Relaxed structures: Pnma FeB(210) on Fm-3m NaCl(100)

1 cell of FeB(210) on 2 of NaCl(100), with [001] along [011]; the film is strained by −1.9% and −3.5% in the plane and +2.9% along its normal. The learned potential PET-MAD placed the film on the substrate, for up to three pairs of terminations. DFT then relaxed up to 6 Å on each side of the interface, with the rest of the substrate held and the rest of the film rigid, and the same atoms of each slab alone.

The interface (24 B, 14 Cl, 24 Fe and 14 Na atoms), relaxed in r2SCAN+rVV10:
76
Lattice="3.9255 0 0 0 7.8509 0 0 0 43.2" pbc="T T F"
Cl 1.966 1.96 6.528
Cl 1.966 5.886 6.528
Na 0.003 3.925 6.634
Na 0.003 7.85 6.634
Na 1.974 1.968 9.342
Na 1.974 5.893 9.342
Cl 0.003 -0.001 9.373
Cl 0.003 3.925 9.373
Na 0 0 12.14
Cl 1.963 1.963 12.14
Na 0 3.926 12.14
Cl 1.963 5.888 12.14
Cl 0 0 14.916
Na 1.963 1.963 14.916
Cl 0 3.926 14.916
Na 1.963 5.888 14.916
Na 0 0 17.692
Cl 1.963 1.963 17.692
Na 0 3.926 17.692
Cl 1.963 5.888 17.692
Na 1.97 1.966 20.429
Na 1.961 5.892 20.43
Cl 0.003 0.003 20.457
Cl 0.003 3.929 20.457
Cl 2.054 1.965 23.167
Cl 1.882 5.89 23.168
Na 0.031 3.918 23.256
Na 3.904 7.845 23.257
B 1.5 0.176 25.808
B 2.433 4.101 25.807
Fe 2.472 2.06 25.892
Fe 1.461 5.986 25.89
B 0.51 1.5 26.29
B 3.422 5.425 26.29
Fe 0.499 3.618 26.396
Fe 3.434 7.544 26.396
B 1.436 2.272 27.701
B 2.496 6.198 27.701
Fe 1.446 0.196 27.935
Fe 2.486 4.122 27.935
Fe 3.413 1.737 28.32
Fe 0.519 5.662 28.32
B 0.517 3.574 28.479
B 3.416 7.499 28.479
B 2.479 0.432 29.781
B 1.453 4.358 29.781
Fe 1.454 2.269 29.89
Fe 2.478 6.194 29.89
Fe 3.415 3.834 30.339
Fe 0.518 7.76 30.339
B 3.397 1.741 30.485
B 0.535 5.667 30.485
B 2.498 2.521 31.805
B 1.434 6.447 31.805
Fe 2.481 0.429 31.951
Fe 1.452 4.354 31.951
Fe 0.518 1.994 32.394
Fe 3.415 5.92 32.394
B 3.397 3.827 32.54
B 0.535 7.752 32.54
B 1.434 0.682 33.86
B 2.498 4.607 33.86
Fe 2.481 2.514 34.006
Fe 1.452 6.44 34.006
Fe 3.415 0.154 34.449
Fe 0.518 4.08 34.449
B 0.535 1.987 34.594
B 3.397 5.912 34.594
B 1.434 2.767 35.915
B 2.498 6.693 35.915
Fe 1.452 0.674 36.061
Fe 2.481 4.6 36.061
Fe 3.415 2.24 36.504
Fe 0.518 6.165 36.504
B 3.397 0.147 36.65
B 0.535 4.072 36.65

The strained slab of Pnma FeB(210) alone (24 B and 24 Fe atoms), relaxed in r2SCAN+rVV10:
48
Lattice="3.9255 0 0 0 7.8509 0 0 0 25.6" pbc="T T F"
B 1.515 0.163 7.397
B 2.419 4.088 7.397
Fe 2.49 2.048 7.676
Fe 1.444 5.974 7.676
B 0.534 1.49 7.869
B 3.4 5.416 7.869
Fe 0.489 3.617 7.998
Fe 3.445 7.542 7.998
B 1.408 2.274 9.371
B 2.526 6.2 9.371
Fe 1.454 0.192 9.574
Fe 2.48 4.117 9.574
Fe 3.408 1.747 9.962
Fe 0.526 5.673 9.962
B 0.506 3.583 10.138
B 3.428 7.509 10.138
B 2.474 0.433 11.428
B 1.46 4.359 11.428
Fe 1.456 2.271 11.545
Fe 2.478 6.197 11.545
Fe 3.415 3.835 11.994
Fe 0.519 7.761 11.994
B 3.398 1.742 12.14
B 0.536 5.668 12.14
B 2.499 2.522 13.46
B 1.435 6.448 13.46
Fe 2.481 0.43 13.606
Fe 1.453 4.355 13.606
Fe 0.519 1.995 14.049
Fe 3.415 5.921 14.049
B 3.398 3.828 14.195
B 0.536 7.753 14.195
B 1.435 0.682 15.515
B 2.499 4.608 15.515
Fe 2.481 2.515 15.661
Fe 1.453 6.441 15.661
Fe 3.415 0.155 16.104
Fe 0.519 4.081 16.104
B 0.536 1.988 16.25
B 3.398 5.913 16.25
B 1.435 2.768 17.57
B 2.499 6.694 17.57
Fe 1.453 0.675 17.716
Fe 2.481 4.601 17.716
Fe 3.415 2.241 18.159
Fe 0.519 6.166 18.159
B 3.398 0.148 18.305
B 0.536 4.074 18.305
